Relaxed structures: R-3 ZnPdF6(12-32) on C2/m In2Ge2O7(010)

1 cell of ZnPdF6(12-32) on 2 of In2Ge2O7(010), with [2-201] along [101]; the film is strained by +4.8% and +2.5% in the plane and −2.1% along its normal. The learned potential PET-MAD placed the film on the substrate, for up to three pairs of terminations. DFT then relaxed up to 6 Å on each side of the interface, with the rest of the substrate held and the rest of the film rigid, and the same atoms of each slab alone.

The interface (72 F, 20 Ge, 20 In, 70 O, 12 Pd and 12 Zn atoms), relaxed in r2SCAN+rVV10:
206
Lattice="3.5105 6.5385 0 -6.3665 6.5385 0 0 0 53.76" pbc="T T F"
O 0.713 1.854 6.702
O -2.145 4.686 6.698
O -0.715 8.393 6.702
O -3.573 11.225 6.698
In -0.715 3.272 6.913
In -2.143 9.811 6.913
O -3.897 6.54 7.782
O 1.042 6.54 7.782
Ge -3.05 5.064 8.166
Ge 1.888 5.064 8.166
Ge -4.744 8.017 8.166
Ge 0.195 8.017 8.166
O -1.941 2.545 8.462
O 0.513 3.999 8.464
O -3.369 9.083 8.462
O -0.915 10.538 8.464
O 0.666 1.473 9.649
O -2.095 5.066 9.648
O -0.762 8.011 9.649
O -3.523 11.605 9.648
In -0.714 3.271 10.063
In -2.143 9.809 10.063
In -0.001 0.001 11.007
In -1.429 6.539 11.007
O -1.387 1.701 11.291
O -0.042 4.838 11.292
O -2.815 8.24 11.291
O -1.47 11.377 11.292
O -3.183 3.269 12.726
O 1.755 3.269 12.726
Ge -3.974 4.805 12.726
Ge 0.964 4.805 12.726
O -2.644 5.948 12.726
O 2.294 5.948 12.726
O -5.15 7.129 12.726
O -0.212 7.129 12.726
Ge -3.82 8.272 12.726
Ge 1.118 8.272 12.726
O -1.421 1.696 14.19
O -0.007 4.842 14.19
O -2.849 8.235 14.19
O -1.435 11.38 14.19
In 0 0 14.431
In -1.428 6.539 14.431
In -0.714 3.269 15.426
In -2.142 9.808 15.426
O 0.707 1.573 15.667
O -2.135 4.966 15.667
O -0.721 8.111 15.667
O -3.563 11.504 15.667
O -1.93 2.679 17.131
O 0.502 3.86 17.131
Ge -3.106 5.003 17.131
Ge 1.832 5.003 17.131
O -3.897 6.538 17.131
O 1.041 6.539 17.131
Ge -4.688 8.074 17.131
Ge 0.25 8.074 17.131
O -3.358 9.217 17.131
O -0.926 10.398 17.131
O 0.707 1.573 18.594
O -2.135 4.966 18.594
O -0.721 8.111 18.594
O -3.563 11.504 18.594
In -0.714 3.269 18.835
In -2.142 9.808 18.835
In 0 0 19.83
In -1.428 6.539 19.83
O -1.421 1.696 20.071
O -0.007 4.842 20.071
O -2.849 8.235 20.071
O -1.435 11.38 20.071
O -3.183 3.269 21.535
O 1.755 3.269 21.535
Ge -3.974 4.805 21.535
Ge 0.964 4.805 21.535
O -2.644 5.948 21.535
O 2.294 5.948 21.535
O -5.15 7.129 21.535
O -0.212 7.129 21.535
Ge -3.82 8.272 21.535
Ge 1.118 8.272 21.535
O -1.439 1.689 23
O -0.017 4.863 22.981
O -2.815 8.245 22.974
O -1.448 11.354 22.988
In -1.449 6.527 23.226
In -2.85 13.064 23.254
In -0.701 3.287 24.173
In -2.143 9.794 24.265
O -2.25 4.938 24.381
O 0.653 1.583 24.493
O -3.527 11.483 24.497
O -0.762 8.005 24.579
O 0.477 4.086 25.815
O -3.322 8.933 25.838
O -1.973 2.772 25.881
Ge -3.151 4.954 25.892
O -4.262 6.294 25.886
Ge 1.926 5.071 25.996
O 1.337 6.705 26.023
Ge -4.775 7.947 25.98
Ge 0.291 8.076 25.956
O -0.908 10.25 26.051
O -1.892 5.183 27.145
O 0.722 1.765 27.437
In -0.628 3.303 27.413
O -3.542 11.305 27.443
O -0.669 8.096 27.52
In -2.449 9.583 27.631
F -3.114 7.696 28.387
F -2.55 3.474 28.603
F 1.985 7.703 28.62
Zn -2.101 6.151 28.74
Pd 0.273 8.363 29.199
F -0.11 4.124 29.323
F -3.884 9.648 29.542
F -0.535 6.705 29.8
F -1.35 9.313 29.786
F 1.993 5.692 30.058
F -2.842 5.301 30.44
Zn -0.616 0.827 30.648
Pd 1.287 4.028 30.661
F -5.338 6.227 30.706
F 1.331 8.629 30.802
F 0.564 2.32 31.216
F -3.15 7.749 31.358
F 0.047 4.962 31.83
Pd -3.835 6.039 31.911
F -3.652 10.503 31.934
Zn -2.072 9.25 32.045
F -0.95 10.82 32.422
F 2.154 6.905 32.473
F -0.536 8.037 32.471
F -1.768 3.079 33.023
F -2.333 5.84 33.1
F -4.907 6.848 33.31
Zn -0.713 4.685 33.613
Pd 1.027 7.94 33.635
F -2.879 8.904 33.883
F 0.875 3.442 33.953
F 0.334 6.275 34.301
F -3.272 11.562 34.449
F -0.968 1.309 34.801
F -0.066 8.938 34.864
Zn -5.715 6.62 35.134
Pd -3.962 9.889 35.134
F -1.492 4.306 35.402
F -4.104 5.383 35.471
F -4.646 8.216 35.819
F -1.886 6.965 35.968
F -2.438 9.788 36.32
F 1.321 4.34 36.383
Pd -2.575 5.291 36.652
Zn -0.818 8.561 36.653
F -2.962 12.785 36.921
F 0.793 7.323 36.99
F -3.259 3.618 37.338
F -0.499 2.366 37.487
F -1.051 5.19 37.839
F -3.659 6.28 37.901
Zn 0.568 3.963 38.172
Pd 2.322 7.232 38.171
F -1.575 8.187 38.44
F -4.187 9.264 38.509
F 1.638 5.558 38.857
F -1.969 10.845 39.006
F -6.031 7.131 39.358
F 1.238 8.22 39.42
Zn -4.411 5.903 39.691
Pd -2.658 9.172 39.69
F -0.188 3.589 39.959
F -2.8 4.665 40.028
F -3.342 7.499 40.376
F -0.582 6.247 40.525
F -1.134 9.071 40.877
F -3.742 10.161 40.939
Pd -1.283 4.587 41.19
Zn 0.44 7.857 41.243
F -5.18 5.51 41.474
F 2.057 6.649 41.524
F -2.013 2.929 41.884
F 0.808 1.635 41.997
F 0.231 4.533 42.381
F -2.371 5.663 42.359
Pd -6.282 6.518 42.683
Zn -4.59 9.813 42.75
F -2.976 8.594 42.957
F -0.148 7.717 43.283
F -3.542 11.438 43.404
F -0.96 10.298 43.804
F -0.929 0.995 43.945
F -4.801 6.421 43.934
Zn -3.214 5.277 44.091
Pd -1.66 8.575 44.346
F -1.788 4.004 44.392
F 0.878 2.988 44.47
F -2.295 6.834 44.909
F 0.474 5.647 45.244
Zn 1.127 7.492 45.152
F -2.913 9.394 45.429
Pd -0.331 3.903 45.731
F -0.363 8.521 45.78
F -1.14 2.195 46.19
F -1.504 4.761 46.887
F 0.976 3.725 47.023

The strained slab of R-3 ZnPdF6(12-32) alone (72 F, 12 Pd and 12 Zn atoms), relaxed in r2SCAN+rVV10:
96
Lattice="3.5105 6.5385 0 -6.3665 6.5385 0 0 0 33.6" pbc="T T F"
F -1.281 8.755 7.198
F 1.216 7.726 7.341
F -2.682 3.775 7.995
F 0.046 3.999 8.488
Pd 0.037 8.6 8.488
F -3.778 9.66 8.811
Zn -1.48 5.056 8.956
F -0.77 6.86 8.982
F 1.996 5.678 9.331
F -1.178 9.532 9.737
F 1.507 8.511 9.816
Pd 1.353 3.951 9.91
Zn -0.581 0.708 10.119
F -2.838 4.974 10.283
F -5.346 6.097 10.278
F 0.669 2.226 10.454
F -3.107 7.607 10.816
F -0.098 4.823 11.005
F -3.682 10.459 11.276
Zn -2.059 9.243 11.445
Pd -3.871 5.992 11.528
F -0.504 7.985 11.834
F 2.083 6.853 11.855
F -1.086 10.883 12.211
F -1.788 3.036 12.339
F -2.359 5.859 12.707
F -4.968 6.996 12.738
Zn -0.72 4.654 12.963
Pd 1 7.921 13.026
F 0.847 3.429 13.34
F -2.907 8.89 13.27
F 0.306 6.262 13.688
F -3.301 11.549 13.836
F -0.997 1.296 14.189
F -0.094 8.924 14.251
Zn -5.744 6.607 14.521
Pd -3.99 9.876 14.521
F -1.521 4.292 14.789
F -4.133 5.369 14.859
F -4.674 8.202 15.207
F -1.914 6.951 15.355
F -2.466 9.775 15.707
F 1.293 4.326 15.77
Pd -2.604 5.278 16.04
Zn -0.847 8.547 16.04
F -2.99 12.771 16.308
F 0.764 7.31 16.378
F -3.287 3.604 16.726
F -0.527 2.353 16.874
F -1.08 5.177 17.226
F -3.687 6.267 17.289
Zn 0.54 3.949 17.559
Pd 2.293 7.218 17.558
F -1.603 8.173 17.827
F -4.216 9.25 17.896
F 1.61 5.545 18.244
F -1.997 10.832 18.393
F 0.307 0.579 18.745
F 1.21 8.207 18.808
Zn -4.44 5.89 19.078
Pd -2.686 9.159 19.077
F -0.217 3.575 19.346
F -2.829 4.652 19.415
F -3.37 7.485 19.763
F -0.61 6.234 19.912
F -1.162 9.058 20.264
F -3.77 10.148 20.326
Pd -1.311 4.573 20.577
Zn 0.412 7.844 20.63
F -5.209 5.497 20.861
F 2.029 6.636 20.912
F -2.041 2.915 21.272
F 0.779 1.621 21.384
F -2.399 5.649 21.746
F 0.202 4.52 21.768
Zn 1.748 3.261 22.137
Pd -6.31 6.504 22.07
F -3.004 8.581 22.344
F -0.176 7.704 22.67
F -3.57 11.425 22.792
F -0.988 10.285 23.191
F -4.829 6.408 23.321
F 2.553 7.52 23.332
Zn -3.243 5.263 23.478
Pd -1.689 8.562 23.733
F -1.816 3.991 23.78
F 0.85 2.974 23.857
F -2.323 6.82 24.296
Zn 1.099 7.479 24.539
F 0.446 5.634 24.631
F -2.941 9.38 24.817
Pd -0.36 3.889 25.118
F -0.391 8.508 25.167
F -1.169 2.181 25.577
F -1.532 4.748 26.274
F 0.948 3.712 26.41
